Relaxed surfaces of Li3O4Hg2Na (Pm)

Miller indices refer to the conventional cell with roughly a = 3.5 Å, b = 3.5 Å, c = 11.8 Å, beta = 88.8°. A slab's termination, or an adsorbate's site, needn't be the most stable one. Unless it was free, the lattice is the bulk crystal's, which may come from another functional.

A (10-1) slab (16 Hg, 24 Li, 8 Na and 32 O atoms), relaxed in r2SCAN with the first 34 atoms held:
80
Lattice="6.925 0 0 0 12.3797 0 0 0 28.1075" pbc="T T F"
Li 0 3.353 12.098
Li 3.462 3.353 12.098
Li 0 10.317 12.306
Li 3.462 10.317 12.306
O 1.731 2.697 12.442
O 5.194 2.697 12.442
O 0 5.23 12.423
O 3.462 5.23 12.423
Hg 1.731 0.729 12.568
Hg 5.194 0.729 12.568
O 1.731 11.127 12.567
O 5.194 11.127 12.567
Hg 0 7.094 13.06
Hg 3.462 7.094 13.06
O 0 8.953 13.697
O 3.462 8.953 13.697
Li 1.731 9.778 13.956
Li 5.194 9.778 13.956
Na 1.731 4.326 14.054
Na 5.194 4.326 14.054
Li 0 2.324 15.42
Li 3.462 2.324 15.42
Li 0 9.288 15.628
Li 3.462 9.288 15.628
O 0 4.201 15.745
O 3.462 4.201 15.745
O 1.731 1.668 15.764
O 5.194 1.668 15.764
O 1.731 10.098 15.889
O 5.194 10.098 15.889
Hg 1.731 12.08 15.89
Hg 5.194 12.08 15.89
Hg 0 6.064 16.382
Hg 3.462 6.064 16.382
Na 5.194 6.02 7.871
O 5.194 3.882 8.79
Li 0.11 4.458 8.878
Li 3.352 4.458 8.878
Hg 5.194 1.906 9.042
Li 3.479 11.571 9.092
Li 6.909 11.571 9.092
O 1.731 3.723 9.238
O 1.731 12.174 9.215
Hg 1.731 1.761 9.264
O 3.511 6.277 9.275
O 6.876 6.277 9.275
O 5.194 12.317 9.256
Hg 0.002 8.173 9.766
Hg 3.46 8.173 9.766
O 3.472 10.069 10.301
O 6.915 10.069 10.301
Li 1.731 10.827 10.62
Li 5.194 10.861 10.64
Na 5.194 5.346 10.812
Na 1.731 5.438 10.787
O 0.007 7.928 17.014
O 3.455 7.928 17.014
Na 1.731 3.313 17.35
Li 5.194 8.722 17.272
Li 1.731 8.767 17.289
Na 5.194 3.147 17.515
O 5.194 0.566 18.9
Li 3.524 1.315 19.034
Li 6.863 1.315 19.034
Li 0 8.268 18.953
Li 3.462 8.268 18.953
O 0.081 3.222 19.061
O 3.382 3.222 19.061
Hg 5.194 11.003 19.119
O 5.194 9.029 19.215
O 1.731 9.08 19.229
O 1.731 0.642 19.412
Hg 1.731 11.056 19.354
Hg 3.479 5.074 19.72
Hg 6.908 5.074 19.72
O 3.469 6.932 20.359
O 6.919 6.932 20.359
Na 1.731 2.55 20.474
Li 1.731 7.64 20.53
Li 5.194 7.646 20.537

A (10-1) slab (8 Hg, 12 Li, 4 Na and 16 O atoms), relaxed in r2SCAN with the first 18 atoms held:
40
Lattice="3.4625 0 0 0 12.3797 0 0 0 26.7417" pbc="T T F"
Li 0 4.383 10.732
O 1.731 3.726 11.076
O 0 6.26 11.057
Hg 1.731 1.759 11.202
O 1.731 12.157 11.201
Hg 0 8.123 11.694
O 0 9.983 12.331
Li 1.731 10.807 12.59
Na 1.731 5.355 12.688
Li 0 3.353 14.054
Li 0 10.317 14.262
O 1.731 2.697 14.398
O 0 5.23 14.379
Hg 1.731 0.729 14.524
O 1.731 11.127 14.523
Hg 0 7.094 15.016
O 0 8.953 15.653
Li 1.731 9.778 15.912
Li 0 5.792 7.203
O 1.731 5.001 7.534
Li 0 0.427 7.761
Hg 1.731 3.061 7.77
O 1.731 1.094 8.012
O 0 7.424 8.111
Hg 0 9.328 8.427
O 0 11.247 8.908
Li 1.731 11.97 9.202
Na 1.731 6.454 9.306
Li 0 11.376 10.865
Na 1.731 4.425 15.875
Li 0 2.231 17.164
Li 0 9.27 17.558
O 1.731 1.616 17.706
O 0 4.186 17.716
Hg 1.731 12.029 17.833
O 1.731 10.06 17.879
Hg 0 6.079 18.351
Na 1.731 3.399 18.941
O 0 7.935 18.983
Li 1.731 8.657 19.164

A (100) slab (16 Hg, 24 Li, 8 Na and 32 O atoms), relaxed in r2SCAN with the first 32 atoms held:
80
Lattice="6.925 0 0 0 11.8265 0 0 0 28.8688" pbc="T T F"
O 0 6.91 12.545
O 3.462 6.91 12.545
Hg 0 8.877 12.634
Hg 3.462 8.877 12.634
O 0 10.84 12.722
O 3.462 10.84 12.722
Li 1.731 11.704 12.74
Li 5.194 11.704 12.74
Li 0 5.017 12.76
Li 3.462 5.017 12.76
O 1.731 4.483 13.275
O 5.194 4.483 13.275
Hg 1.731 2.63 13.948
Hg 5.194 2.63 13.948
Na 1.731 6.499 14.365
Na 5.194 6.499 14.365
O 1.731 0.728 14.504
O 5.194 0.728 14.504
Li 0 11.704 14.482
Li 3.462 11.704 14.482
O 0 6.855 16.023
O 3.462 6.855 16.023
Hg 0 8.822 16.111
Hg 3.462 8.822 16.111
Li 0 4.962 16.238
Li 3.462 4.962 16.238
O 0 10.786 16.199
O 3.462 10.786 16.199
Li 1.731 11.65 16.217
Li 5.194 11.65 16.217
O 1.731 4.429 16.752
O 5.194 4.429 16.752
Na 5.194 6.221 7.944
O 3.511 6.86 9.21
O 6.876 6.86 9.21
Hg 0.01 8.817 9.176
Hg 3.452 8.817 9.176
O 0.002 10.782 9.215
O 3.461 10.782 9.215
Li 1.731 11.44 9.29
Li 5.194 11.441 9.271
Li 0.11 5.031 9.392
Li 3.352 5.031 9.392
O 5.194 4.457 9.474
O 1.731 4.454 9.981
Hg 5.194 2.617 10.22
Hg 1.731 2.574 10.521
O 1.731 0.649 10.932
O 5.194 0.747 10.876
Na 1.731 6.564 10.928
Na 5.194 6.489 10.971
Li 3.469 11.684 10.972
Li 6.919 11.684 10.972
Hg 1.731 2.583 17.435
Hg 5.194 2.587 17.443
Na 1.731 6.46 17.818
O 1.731 0.678 17.964
O 5.194 0.674 17.973
Li 3.466 11.672 17.984
Li 6.921 11.672 17.984
Na 5.194 6.311 18.068
O 0.088 6.926 19.464
O 3.374 6.926 19.464
Hg 3.48 8.879 19.606
Hg 6.907 8.879 19.606
Li 1.731 11.694 19.72
Li 5.194 11.663 19.734
O 3.468 10.836 19.765
O 6.92 10.836 19.765
Li 3.512 5.115 20.039
Li 6.876 5.115 20.039
O 5.194 4.404 20.067
O 1.731 4.611 20.587
Hg 5.194 2.592 20.817
Hg 1.731 2.698 21.045
Na 1.731 6.723 21.041
Li 0.002 0.081 21.441
Li 3.46 0.081 21.441
O 1.731 0.765 21.421
O 5.194 0.725 21.454

A (011) slab (8 Hg, 12 Li, 4 Na and 16 O atoms), relaxed in r2SCAN with the first 18 atoms held:
40
Lattice="3.4777 0 0 0.1863 12.3216 0 0 0 26.8741" pbc="T T F"
Li 3.448 0.013 10.932
O 1.702 0.868 11.182
O 2.355 7.446 11.304
Hg 1.644 2.754 11.734
Hg 3.057 9.214 11.822
O 1.587 4.643 12.287
O 3.643 11.031 12.354
Li 1.892 11.874 12.601
Li 1.832 6.456 12.818
Na 3.412 4.523 14.056
Li 3.634 11.361 14.254
O 1.888 12.217 14.505
O 2.355 6.473 14.627
Hg 1.644 1.781 15.057
Hg 3.057 8.241 15.145
O 1.587 3.67 15.61
O 0.165 10.058 15.677
Li 1.892 10.901 15.924
Na 0.167 7.169 7.603
Li 3.367 1.243 7.705
O 1.626 1.958 7.873
O 1.946 8.55 8.105
Hg 1.605 3.865 8.345
Hg 2.799 10.287 8.494
O 1.587 5.768 8.848
O 3.567 12.08 8.945
Li 1.645 0.59 9.261
Li 1.779 7.482 9.597
Na 3.411 5.506 10.705
Li 2.018 5.434 16.192
Na 3.295 3.241 17.228
Li 3.615 10.412 17.611
O 3.062 5.362 17.95
O 1.871 11.193 17.902
Hg 1.604 0.8 18.348
Hg 3.347 7.244 18.501
O 1.531 2.723 18.611
Li 1.444 4.521 18.734
O 3.606 9.101 19.052
Li 1.862 9.805 19.225

A (001) slab (4 Hg, 6 Li, 2 Na and 8 O atoms), relaxed in r2SCAN with the first 8 atoms held:
20
Lattice="3.4625 0 0 0 6.9554 0 0 0 25.1374" pbc="T T F"
O 1.731 3.457 11.67
O 1.731 6.935 11.67
Li 1.731 1.706 12.549
Li 0 3.448 12.521
Li 1.731 5.183 12.549
Li 0 6.925 12.521
O 0 1.702 13.413
O 0 5.179 13.413
Li 0.845 4.31 7.488
Li 2.615 5.996 7.499
O 2.586 3.944 7.841
O 0.875 6.366 7.853
Hg 2.208 3.613 9.758
Hg 1.255 6.738 9.761
Hg 0 1.705 15.387
Hg 0 5.183 15.387
O 0.001 1.707 17.363
O 0 5.184 17.362
Na 1.732 3.444 17.658
Na 1.732 6.923 17.658

A (010) slab (16 Hg, 24 Li, 8 Na and 32 O atoms), relaxed in r2SCAN with the first 30 atoms held:
80
Lattice="3.4777 0 0 0.3725 23.6502 0 0 0 28.6699" pbc="T T F"
Li 1.706 0.041 12.604
Na 3.412 5.219 12.604
O 2.355 7.252 12.604
Hg 3.057 9.094 12.604
O 3.643 10.987 12.604
Li 1.892 11.866 12.604
Na 3.599 17.044 12.604
O 2.541 19.077 12.604
Hg 3.244 20.919 12.604
O 3.829 22.812 12.604
Li 3.448 0.013 14.335
O 1.702 0.905 14.335
Hg 1.644 2.869 14.335
O 1.587 4.838 14.335
Li 1.832 6.727 14.335
Li 3.634 11.838 14.335
O 1.888 12.73 14.335
Hg 1.831 14.694 14.335
O 1.773 16.663 14.335
Li 2.018 18.552 14.335
Li 1.706 0.041 16.066
Na 3.412 5.219 16.066
O 2.355 7.252 16.066
Hg 3.057 9.094 16.066
O 3.643 10.987 16.066
Li 1.892 11.866 16.066
Na 3.599 17.044 16.066
O 2.541 19.077 16.066
Hg 3.244 20.919 16.066
O 3.829 22.812 16.066
Li 3.334 0.168 7.299
O 1.593 0.859 7.272
Hg 1.582 2.826 7.442
O 1.579 4.742 7.817
Li 1.499 6.488 8.163
Li 1.611 0.009 9.008
Na 0.542 17.704 9.031
O 3.723 22.771 8.991
Hg 3.04 20.906 9.074
O 3.122 7.084 9.177
Hg 3.378 9.047 9.179
O 3.607 10.997 9.161
Li 1.865 11.692 9.187
O 2.294 19.083 9.198
Na 3.335 4.815 9.282
O 1.651 0.824 10.816
Li 1.991 6.644 10.842
O 1.877 12.755 10.815
Hg 1.782 14.728 10.806
O 1.672 16.687 10.8
Li 3.772 23.582 10.792
Hg 1.645 2.787 10.921
Li 3.619 11.891 10.884
Li 2.056 18.536 10.943
O 1.641 4.764 11.014
Li 1.869 6.711 17.727
Hg 1.832 14.612 17.749
O 1.827 16.589 17.656
Li 3.432 0.066 17.786
Li 2.178 18.469 17.828
O 1.691 0.93 17.855
Hg 1.596 2.903 17.864
O 1.486 4.862 17.87
Li 3.586 11.757 17.878
O 1.838 12.649 17.854
Na 3.521 16.64 19.388
O 2.108 7.258 19.472
O 3.308 18.909 19.493
Hg 3.564 20.872 19.491
O 3.793 22.823 19.509
Li 2.051 23.517 19.483
Na 0.356 5.879 19.639
Hg 2.854 9.081 19.596
O 3.537 10.946 19.678
Li 1.797 11.834 19.662
Li 1.685 18.313 20.507
O 1.765 16.567 20.853
Hg 1.768 14.652 21.228
Li 3.521 11.994 21.371
O 1.779 12.684 21.398
